Relaxed structures: Cmce Ga(100) on Cmcm BaPd(010)

3 cells of Ga(100) on 5 of BaPd(010), with [001] along [001]; the film is strained by +2.9% and −3.2% in the plane and +0.1% along its normal. The learned potential PET-MAD placed the film on the substrate, for up to three pairs of terminations. DFT then relaxed up to 6 Å on each side of the interface, with the rest of the substrate held and the rest of the film rigid, and the same atoms of each slab alone.

The interface (Ba20Ga72Pd20), relaxed in r2SCAN+rVV10:
112
Lattice="0 4.611 0 -21.9735 0 0 0 0 38.4" pbc="T T F"
Ba -19.776 1.16 7.692
Ba -15.381 1.16 7.692
Ba -10.986 1.16 7.692
Ba -6.592 1.16 7.692
Ba -2.197 1.16 7.692
Pd -17.582 3.467 8.672
Pd -13.187 3.467 8.672
Pd -8.793 3.467 8.672
Pd -4.398 3.467 8.672
Pd -0.003 3.467 8.672
Pd -21.97 1.16 10.173
Pd -17.576 1.16 10.173
Pd -13.181 1.16 10.173
Pd -8.786 1.16 10.173
Pd -4.391 1.16 10.173
Ba -19.779 3.462 11.012
Ba -15.384 3.462 11.012
Ba -10.989 3.462 11.012
Ba -6.594 3.462 11.012
Ba -2.2 3.462 11.012
Ba -4.454 1.145 13.531
Ba -13.14 1.175 13.527
Ba -0.041 1.149 13.561
Ba -17.553 1.173 13.558
Ba -8.802 1.159 13.56
Pd -15.355 3.481 14.34
Pd -6.693 3.446 14.37
Pd -19.784 3.469 14.409
Pd -10.913 3.486 14.375
Pd -2.238 3.455 14.352
Pd -19.783 1.164 15.72
Pd -6.732 1.138 16.046
Pd -2.309 1.135 16.004
Pd -15.295 1.193 15.997
Pd -10.884 1.185 16.052
Ba -4.53 3.426 16.718
Ba -13.093 3.513 16.724
Ba -0.171 3.414 16.935
Ba -17.416 3.526 16.928
Ba -8.814 3.468 17.149
Ga -6.468 1.059 18.548
Ga -15.073 1.15 18.562
Ga -2.593 1.188 18.555
Ga -11.162 1.265 18.552
Ga -0.274 0.841 19.74
Ga -17.439 1.466 19.693
Ga -6.134 3.349 19.726
Ga -14.14 3.379 19.704
Ga -11.529 3.586 19.727
Ga -3.521 3.572 19.707
Ga -18.652 3.795 19.905
Ga -21.047 3.131 19.96
Ga -11.365 0.783 21.693
Ga -13.738 1.579 21.734
Ga -6.327 1.552 21.699
Ga -10.002 3.041 21.743
Ga -7.68 3.907 21.734
Ga -3.963 0.737 21.754
Ga -18.686 0.705 21.995
Ga -20.981 1.601 22.026
Ga -17.299 2.964 22.001
Ga -2.655 3.001 21.999
Ga -15.05 3.926 21.988
Ga -0.41 3.96 22.044
Ga -7.7 0.701 23.99
Ga -9.997 1.623 23.983
Ga -6.381 2.993 24.028
Ga -11.322 3.946 24.028
Ga -14.957 0.752 24.1
Ga -2.745 1.566 24.105
Ga -13.604 3.018 24.067
Ga -20.986 3.092 24.148
Ga -18.667 3.848 24.137
Ga -4.098 3.911 24.077
Ga -0.422 0.796 24.171
Ga -17.279 1.532 24.151
Ga -18.675 0.754 26.276
Ga -11.351 0.754 26.276
Ga -4.026 0.754 26.276
Ga -20.992 1.568 26.27
Ga -13.667 1.568 26.27
Ga -6.343 1.568 26.27
Ga -17.339 3.074 26.266
Ga -10.014 3.074 26.266
Ga -2.69 3.074 26.266
Ga -15.005 3.855 26.274
Ga -7.681 3.855 26.274
Ga -0.356 3.855 26.274
Ga -15.037 0.66 28.49
Ga -7.713 0.66 28.49
Ga -0.388 0.66 28.49
Ga -17.306 1.665 28.483
Ga -9.981 1.665 28.483
Ga -2.657 1.665 28.483
Ga -20.969 2.968 28.495
Ga -13.645 2.968 28.495
Ga -6.32 2.968 28.495
Ga -18.697 3.966 28.498
Ga -11.372 3.966 28.498
Ga -4.048 3.966 28.498
Ga -18.586 0.871 30.756
Ga -11.261 0.871 30.756
Ga -3.937 0.871 30.756
Ga -21.078 1.466 30.762
Ga -13.754 1.466 30.762
Ga -6.429 1.466 30.762
Ga -17.408 3.174 30.753
Ga -10.084 3.174 30.753
Ga -2.759 3.174 30.753
Ga -14.919 3.771 30.765
Ga -7.594 3.771 30.765
Ga -0.27 3.771 30.765

The strained slab of Cmce Ga(100) alone (Ga72), relaxed in r2SCAN+rVV10:
72
Lattice="0 4.611 0 -21.9735 0 0 0 0 25.6" pbc="T T F"
Ga -14.927 0.871 7.216
Ga -7.602 0.871 7.216
Ga -0.277 0.87 7.217
Ga -17.437 1.457 7.216
Ga -10.112 1.456 7.215
Ga -2.787 1.456 7.215
Ga -21.099 3.176 7.218
Ga -13.775 3.176 7.217
Ga -6.45 3.177 7.218
Ga -18.59 3.763 7.217
Ga -11.265 3.762 7.216
Ga -3.94 3.763 7.216
Ga -18.714 0.658 9.496
Ga -11.39 0.657 9.495
Ga -4.065 0.657 9.495
Ga -20.976 1.67 9.496
Ga -13.651 1.671 9.495
Ga -6.327 1.671 9.496
Ga -17.311 2.962 9.494
Ga -9.986 2.961 9.493
Ga -2.662 2.961 9.493
Ga -15.052 3.979 9.497
Ga -7.728 3.979 9.497
Ga -0.404 3.978 9.497
Ga -15.024 0.756 11.711
Ga -7.7 0.757 11.711
Ga -0.376 0.756 11.711
Ga -17.336 1.569 11.705
Ga -10.012 1.569 11.705
Ga -2.688 1.569 11.705
Ga -20.999 3.064 11.701
Ga -13.674 3.064 11.7
Ga -6.35 3.064 11.701
Ga -18.686 3.874 11.701
Ga -11.361 3.874 11.701
Ga -4.037 3.874 11.701
Ga -18.681 0.755 13.896
Ga -11.357 0.755 13.896
Ga -4.032 0.755 13.896
Ga -20.998 1.569 13.89
Ga -13.673 1.569 13.89
Ga -6.349 1.569 13.89
Ga -17.345 3.076 13.886
Ga -10.02 3.076 13.886
Ga -2.696 3.076 13.886
Ga -15.011 3.857 13.894
Ga -7.687 3.857 13.894
Ga -0.362 3.857 13.894
Ga -15.043 0.662 16.11
Ga -7.719 0.662 16.11
Ga -0.394 0.662 16.11
Ga -17.312 1.666 16.103
Ga -9.987 1.666 16.103
Ga -2.663 1.666 16.103
Ga -20.975 2.969 16.114
Ga -13.651 2.969 16.114
Ga -6.326 2.969 16.114
Ga -18.703 3.967 16.118
Ga -11.379 3.967 16.118
Ga -4.054 3.967 16.118
Ga -18.592 0.872 18.376
Ga -11.268 0.872 18.376
Ga -3.943 0.872 18.376
Ga -21.084 1.468 18.381
Ga -13.76 1.468 18.381
Ga -6.435 1.468 18.381
Ga -17.414 3.176 18.373
Ga -10.09 3.176 18.373
Ga -2.765 3.176 18.373
Ga -14.925 3.772 18.384
Ga -7.6 3.772 18.384
Ga -0.276 3.772 18.384
